Relaxed point defects in Zr2Ta4C5 (C2/m)

Each is one defect in a periodic cell, named by the atoms that it adds and removes. Nearby atoms may have rearranged, and its site needn't be the most stable one. Unless it was free, the lattice is the bulk crystal's, which may come from another functional.

Cu in place of one Zr atom (C30CuTa24Zr11), relaxed in r2SCAN:
66
Lattice="-3.4976 0 10.4441 -10.0133 -4.8388 5.2094 20.0267 0 -10.4189" pbc="T T T"
Ta 14.505 -1.7 -6.531
C 12.762 -1.685 -5.208
Ta 8.316 -3.171 -3.894
Ta 11.025 -1.75 -3.876
C 6.399 -3.164 -2.604
C 11.91 -3.153 -2.598
C 9.15 -1.689 -2.608
Zr 7.349 -4.837 -1.312
Ta 10.006 -3.158 -1.326
Ta 4.492 -3.135 -1.322
Ta 7.259 -1.711 -1.332
Ta 12.763 -1.697 -1.302
C 8.272 -3.166 0.009
C 2.748 -3.149 0.001
C 5.509 -1.672 0.004
C 11.028 -1.675 0.013
Zr -1.832 -4.837 1.325
Zr 3.658 -4.837 1.341
Ta 1.011 -3.084 1.333
Ta 6.523 -3.141 1.338
Ta -1.698 -1.663 1.315
Ta 3.754 -1.695 1.338
Ta 9.283 -1.706 1.347
C -3.61 -4.837 2.604
C 1.88 -4.837 2.613
C 4.63 -3.153 2.611
C 10.15 -3.157 2.629
C -0.863 -3.146 2.602
C -3.615 -1.67 2.605
C 1.896 -1.682 2.611
C 7.397 -1.68 2.62
Zr -5.411 -4.837 3.88
Zr 0.102 -4.837 3.888
Zr 5.616 -4.837 3.936
Ta -2.754 -3.123 3.878
Ta 2.75 -3.137 3.907
Ta 8.221 -3.137 3.927
Ta -0.008 -1.677 3.883
Ta 5.478 -1.678 3.88
C -4.504 -3.162 5.213
C 1.014 -3.16 5.223
C 6.525 -3.153 5.215
C -1.742 -1.668 5.218
C 3.77 -1.671 5.226
Zr -3.596 -4.837 6.535
Ta -6.259 -3.139 6.547
Ta -3.491 -1.693 6.548
Zr 1.925 -4.837 6.564
Ta -0.73 -3.129 6.556
Ta 2.036 -1.704 6.551
Cu -9.007 -4.836 6.844
C -10.875 -4.837 7.81
C -5.396 -4.837 7.804
C 0.125 -4.837 7.832
C -2.617 -3.155 7.829
C -5.384 -1.682 7.82
C 0.137 -1.677 7.838
Zr -7.186 -4.837 9.092
Zr -1.656 -4.837 9.109
Ta -4.535 -3.157 9.089
Ta -1.792 -1.698 9.136
C -6.244 -3.163 10.436
C -3.489 -1.681 10.424
Zr -10.847 -4.837 11.77
Ta -7.977 -3.131 11.761
C -12.631 -4.837 13.067

Cu in place of one Ta atom (C30CuTa23Zr12), relaxed in r2SCAN:
66
Lattice="-3.4976 0 10.4441 -10.0133 -4.8388 5.2094 20.0267 0 -10.4189" pbc="T T T"
Ta 14.544 -1.694 -6.561
C 12.801 -1.685 -5.236
Cu 11.042 -1.804 -3.957
Ta 8.299 -3.12 -3.864
Zr 8.197 -0.013 -3.86
Zr 13.641 -0.015 -3.861
C 9.15 -4.818 -2.601
C 6.382 -3.154 -2.592
C 11.918 -3.194 -2.556
C 9.091 -1.671 -2.562
Ta 12.731 -1.707 -1.366
Zr 7.362 -4.833 -1.322
Ta 4.479 -3.136 -1.313
Ta 10.007 -3.107 -1.346
Ta 7.216 -1.704 -1.288
Zr 15.606 -0.032 -1.334
C 2.746 -3.168 0.014
C 8.268 -3.165 0.011
C 0.006 -1.661 0
C 5.499 -1.671 0.017
C 11.025 -1.668 0.007
Ta -1.726 -1.705 1.324
Ta 9.285 -1.699 1.348
Zr 6.427 -0.002 1.346
Ta 1.029 -3.116 1.361
Ta 6.529 -3.139 1.355
Ta 3.773 -1.702 1.353
C -3.622 -4.832 2.611
C -0.859 -3.162 2.607
C 4.635 -3.164 2.627
C 10.158 -3.154 2.623
C -3.62 -1.671 2.596
C 7.392 -1.673 2.64
C 1.883 -1.647 2.624
C 4.639 0 2.621
C 1.914 -4.76 2.672
Zr -5.418 -4.83 3.886
Zr 0.116 -4.832 3.884
Ta -2.747 -3.133 3.886
Ta 2.759 -3.098 3.928
Ta 8.254 -3.13 3.932
Ta 0.002 -1.694 3.892
Ta 5.518 -1.734 3.92
Zr 2.87 -0.004 3.912
Zr 8.365 -0.024 3.932
C -4.505 -3.165 5.214
C 1.01 -3.154 5.233
C 6.486 -3.191 5.2
C -1.742 -1.667 5.224
C 3.789 -1.657 5.253
Zr -9.094 -4.789 6.539
Ta -6.265 -3.121 6.525
Ta -3.49 -1.711 6.541
Zr 1.925 -4.829 6.554
Ta -0.723 -3.138 6.555
Ta 2.029 -1.688 6.566
C 0.133 -4.836 7.836
C -2.623 -3.163 7.836
C -5.392 -1.679 7.813
C 0.13 -1.677 7.843
C -2.624 -0.005 7.828
Ta -4.515 -3.155 9.106
Ta -1.765 -1.703 9.117
C -6.244 -3.159 10.438
Zr -10.849 -4.836 11.756
Ta -7.977 -3.129 11.758

Cu in place of one C atom (C29CuTa24Zr12), relaxed in r2SCAN:
66
Lattice="-3.4976 0 10.4441 -10.0133 -4.8388 5.2094 20.0267 0 -10.4189" pbc="T T T"
Ta 14.51 -1.709 -6.526
C 12.775 -1.661 -5.204
Ta 8.243 -3.022 -3.953
Ta 11.026 -1.691 -3.875
C 6.384 -3.139 -2.596
C 11.902 -3.139 -2.598
C 9.143 -1.644 -2.597
Ta 4.497 -3.125 -1.317
Ta 7.259 -1.691 -1.319
Ta 12.778 -1.688 -1.314
Zr 7.21 -4.837 -1.206
Ta 10.042 -3.022 -1.241
C 2.762 -3.174 0.005
C 8.265 -3.144 0.029
C 5.511 -1.661 0.01
C 11.041 -1.638 0.038
Zr -1.846 -4.837 1.329
Zr 3.68 -4.837 1.331
Ta 1.013 -3.143 1.334
Ta 6.527 -3.126 1.349
Ta -1.77 -1.812 1.256
Ta 3.776 -1.709 1.332
Ta 9.28 -1.681 1.362
C -3.635 -4.837 2.612
C 1.893 -4.837 2.613
C -0.871 -3.19 2.612
C 4.647 -3.156 2.619
C 10.142 -3.157 2.632
C -3.629 -1.695 2.614
C 1.888 -1.695 2.611
C 7.394 -1.668 2.625
Zr -5.421 -4.837 3.895
Zr 0.104 -4.837 3.897
Zr 5.604 -4.837 3.923
Ta -2.755 -3.143 3.891
Ta 2.764 -3.146 3.896
Ta 8.261 -3.126 3.901
Ta 5.508 -1.681 3.889
Ta 0.029 -1.812 3.968
C -4.503 -3.174 5.22
C 1.027 -3.197 5.247
C 6.522 -3.144 5.221
C -1.748 -1.691 5.238
C 3.747 -1.638 5.212
Zr -8.949 -4.837 6.431
Zr -3.591 -4.837 6.55
Ta -6.238 -3.125 6.542
Zr 1.958 -4.837 6.573
Ta -0.733 -3.153 6.571
Ta -3.486 -1.709 6.558
Ta 2.01 -1.688 6.565
Cu -10.884 -4.837 7.82
C -5.383 -4.836 7.826
C 0.144 -4.836 7.843
C -2.62 -3.167 7.834
C -5.367 -1.678 7.828
C 0.128 -1.678 7.841
Zr -7.197 -4.837 9.096
Zr -1.647 -4.837 9.119
Ta -4.505 -3.154 9.098
Ta -1.753 -1.709 9.11
C -6.266 -3.196 10.421
C -3.491 -1.691 10.431
Zr -10.842 -4.837 11.746
Ta -8.003 -3.147 11.774
C -12.633 -4.837 13.044
